Relaxed structures: Fm-3m AgCl(100) on Pm-3m SrMnO3(100)

2 cells of AgCl(100) on 1 of SrMnO3(100), with [010] along [011]; the film is strained by −2.6% and −2.6% in the plane and +2.8% along its normal. The learned potential PET-MAD placed the film on the substrate, for up to three pairs of terminations. DFT then relaxed up to 6 Å on each side of the interface, with the rest of the substrate held and the rest of the film rigid, and the same atoms of each slab alone.

The interface (16 Ag, 16 Cl, 12 Mn, 36 O and 12 Sr atoms), relaxed in r2SCAN+rVV10:
92
Lattice="5.358 0 0 0 5.358 0 0 0 57.6" pbc="T T F"
O 2.679 2.677 7.164
O 0.002 5.356 7.164
Sr 2.681 0.001 7.299
Sr 0.004 2.681 7.299
Mn 2.68 2.678 9.036
Mn 0.001 5.357 9.036
O 1.341 1.337 9.073
O 4.02 1.339 9.072
O 1.339 4.015 9.073
O 4.018 4.019 9.072
Sr 2.678 0.001 10.983
O 5.357 0 10.964
O 2.679 2.679 10.964
Sr 5.357 2.68 10.982
Mn 0 0 12.867
O 1.339 1.339 12.867
O 4.019 1.339 12.867
Mn 2.679 2.679 12.867
O 1.339 4.019 12.867
O 4.019 4.019 12.867
O 0 0 14.761
Sr 2.679 0 14.761
Sr 0 2.679 14.761
O 2.679 2.679 14.761
Mn 0 0 16.656
O 1.339 1.339 16.656
O 4.019 1.339 16.656
Mn 2.679 2.679 16.656
O 1.339 4.019 16.656
O 4.019 4.019 16.656
O 0 0 18.55
Sr 2.679 0 18.55
Sr 0 2.679 18.55
O 2.679 2.679 18.55
Mn 0 0 20.444
O 1.339 1.339 20.444
O 4.019 1.339 20.444
Mn 2.679 2.679 20.444
O 1.339 4.019 20.444
O 4.019 4.019 20.444
O 0 0 22.339
Sr 2.679 0 22.339
Sr 0 2.679 22.339
O 2.679 2.679 22.339
Mn 0 0 24.216
O 1.365 1.314 24.222
O 4.044 1.365 24.222
Mn 2.679 2.679 24.216
O 1.314 3.993 24.222
O 3.993 4.044 24.222
O 2.679 2.679 26.115
Sr 5.357 2.678 26.148
Sr 2.678 5.357 26.149
O 5.357 5.357 26.115
Mn 5.357 0 27.968
O 3.93 1.254 27.994
O 1.251 1.423 27.994
Mn 2.678 2.679 27.968
O 4.106 3.933 27.994
O 1.427 4.102 27.994
Ag 5.356 2.678 29.923
Ag 2.678 5.357 29.923
Cl 2.677 2.678 30.429
Cl 5.357 5.357 30.429
Cl 5.351 2.672 33.098
Cl 2.673 5.351 33.098
Ag 2.672 2.672 33.172
Ag 5.352 5.351 33.171
Cl 2.665 2.668 35.95
Ag 5.344 2.668 35.95
Ag 2.665 5.347 35.95
Cl 5.344 5.347 35.95
Ag 2.665 2.668 38.777
Cl 5.344 2.668 38.777
Cl 2.665 5.347 38.777
Ag 5.344 5.347 38.777
Cl 2.665 2.668 41.604
Ag 5.344 2.668 41.604
Ag 2.665 5.347 41.604
Cl 5.344 5.347 41.604
Ag 2.665 2.668 44.431
Cl 5.344 2.668 44.431
Cl 2.665 5.347 44.431
Ag 5.344 5.347 44.431
Cl 0.031 0.022 47.203
Cl 2.71 2.701 47.203
Ag 2.708 0.02 47.409
Ag 0.029 2.699 47.409
Ag 0.02 0.023 49.932
Ag 2.699 2.702 49.932
Cl 2.701 0.026 50.234
Cl 0.022 2.705 50.234

The strained slab of Fm-3m AgCl(100) alone (16 Ag and 16 Cl atoms), relaxed in r2SCAN+rVV10:
32
Lattice="5.358 0 0 0 5.358 0 0 0 33.6" pbc="T T F"
Cl 4.757 0.583 6.792
Cl 2.078 3.261 6.774
Ag 2.039 0.621 7.225
Ag 4.719 3.301 7.223
Ag 2.686 2.644 9.5
Ag 0.002 5.329 9.538
Cl -0.001 2.656 9.812
Cl 2.674 5.33 9.813
Cl 2.646 2.659 12.577
Ag 5.325 2.659 12.577
Ag 2.646 5.338 12.577
Cl 5.325 5.338 12.577
Ag 2.646 2.659 15.404
Cl 5.325 2.659 15.404
Cl 2.646 5.338 15.404
Ag 5.325 5.338 15.404
Cl 2.646 2.659 18.23
Ag 5.325 2.659 18.23
Ag 2.646 5.338 18.23
Cl 5.325 5.338 18.23
Ag 2.646 2.659 21.057
Cl 5.325 2.659 21.057
Cl 2.646 5.338 21.057
Ag 5.325 5.338 21.057
Cl 0.012 0.013 23.83
Cl 2.691 2.692 23.83
Ag 2.69 0.011 24.035
Ag 0.011 2.69 24.035
Ag 0.001 0.014 26.559
Ag 2.68 2.693 26.559
Cl 2.683 0.017 26.861
Cl 0.004 2.696 26.861

The interface (16 Ag, 16 Cl, 12 Mn, 36 O and 12 Sr atoms), relaxed in r2SCAN+rVV10:
92
Lattice="5.358 0 0 0 5.358 0 0 0 57.6" pbc="T T F"
O 1.342 1.335 7.032
O 4.02 1.34 7.033
O 1.341 4.014 7.032
O 4.022 4.018 7.031
Mn 2.681 2.678 7.1
Mn 0.002 5.356 7.1
Sr 2.68 0.001 8.876
Sr 0.002 2.678 8.875
O 2.679 2.678 8.95
O 0.001 5.356 8.95
O 1.342 1.337 10.845
O 4.02 1.339 10.844
Mn 2.679 2.678 10.85
O 1.337 4.015 10.845
O 4.017 4.02 10.845
Mn 0.001 5.356 10.85
O 0 0 12.747
Sr 2.679 0 12.747
Sr 0 2.679 12.747
O 2.679 2.679 12.747
Mn 0 0 14.641
O 1.339 1.339 14.641
O 4.019 1.339 14.641
Mn 2.679 2.679 14.641
O 1.339 4.019 14.641
O 4.019 4.019 14.641
O 0 0 16.535
Sr 2.679 0 16.535
Sr 0 2.679 16.535
O 2.679 2.679 16.535
Mn 0 0 18.43
O 1.339 1.339 18.43
O 4.019 1.339 18.43
Mn 2.679 2.679 18.43
O 1.339 4.019 18.43
O 4.019 4.019 18.43
O 0 0 20.324
Sr 2.679 0 20.324
Sr 0 2.679 20.324
O 2.679 2.679 20.324
Mn 0 0 22.218
O 1.339 1.339 22.218
O 4.019 1.339 22.218
Mn 2.679 2.679 22.218
O 1.339 4.019 22.218
O 4.019 4.019 22.218
Sr 2.679 0.001 24.08
O 5.357 0.001 24.108
Sr 0 2.68 24.081
O 2.679 2.679 24.108
Mn 5.357 0.001 26.04
O 1.337 1.343 26.023
O 4.016 1.339 26.024
Mn 2.678 2.68 26.04
O 1.341 4.021 26.023
O 4.02 4.018 26.023
Sr 2.678 0.001 27.765
Sr 5.357 2.681 27.765
O 0 0.001 27.937
O 2.677 2.68 27.937
Ag 5.351 0.004 30.326
Ag 2.669 2.677 30.325
Cl 5.347 2.683 30.711
Cl 2.671 5.357 30.711
Cl 5.341 0.007 33.389
Cl 2.658 2.673 33.388
Ag 5.343 2.689 33.519
Ag 2.669 5.351 33.519
Ag 2.527 2.65 36.275
Cl 5.206 2.65 36.275
Cl 2.527 5.329 36.275
Ag 5.206 5.329 36.275
Cl 2.527 2.65 39.102
Ag 5.206 2.65 39.102
Ag 2.527 5.329 39.102
Cl 5.206 5.329 39.102
Ag 2.527 2.65 41.928
Cl 5.206 2.65 41.928
Cl 2.527 5.329 41.928
Ag 5.206 5.329 41.928
Cl 2.527 2.65 44.755
Ag 5.206 2.65 44.755
Ag 2.527 5.329 44.755
Cl 5.206 5.329 44.755
Cl 2.572 0.004 47.528
Cl 5.251 2.683 47.528
Ag 5.25 0.002 47.733
Ag 2.571 2.681 47.733
Ag 2.561 0.005 50.257
Ag 5.24 2.684 50.257
Cl 5.242 0.009 50.559
Cl 2.563 2.688 50.559
